Relaxed point defects in Y3Ni2Lu3 (Pmc21)

Each is one defect in a periodic cell, named by the atoms that it adds and removes. Nearby atoms may have rearranged, and its site needn't be the most stable one. Unless it was free, the lattice is the bulk crystal's, which may come from another functional.

One interstitial H atom (HLu12Ni8Y12, net moment 3.6 μB), relaxed in r2SCAN with the lattice free:
33
Lattice="0.0725 -6.2298 -6.7717 0.0681 -6.2174 6.76 -9.5257 -6.1171 -0.0032" pbc="T T T"
Y -7.627 -11.943 -5.614
Lu -2.99 -8.906 -4.618
Lu -6.385 -8.847 -4.57
Ni 0.052 -7.433 -4.168
Lu -4.649 -11.717 -3.65
Y -9.476 -9.899 -3.151
Ni -4.654 -8.046 -2.647
Y -7.611 -12.809 -2.24
Y -1.709 -6.661 -2.246
Lu -6.4 -9.685 -1.205
Lu -2.994 -9.738 -1.199
Lu -3.069 -3.518 -1.145
Ni -9.356 -17.366 -0.779
Ni -9.3 -11.214 -0.804
Lu -4.642 -13.078 -0.258
Lu -4.701 -6.875 -0.251
Y -9.421 -14.783 0.228
Y -0.032 -2.491 0.24
Ni -4.723 -10.522 0.738
Ni -4.909 -4.341 0.728
H -1.877 -3.576 0.666
Y -1.654 -11.983 1.141
Y -1.691 -5.731 1.103
Y -7.604 -11.946 1.18
Lu -2.974 -8.887 2.178
Lu -6.382 -8.835 2.19
Ni 0.051 -7.434 2.607
Lu -4.651 -11.706 3.141
Y -9.455 -9.883 3.654
Ni -4.657 -8.041 4.118
Y -7.645 -12.811 4.546
Y -1.735 -6.635 4.519
Lu -6.411 -9.665 5.545
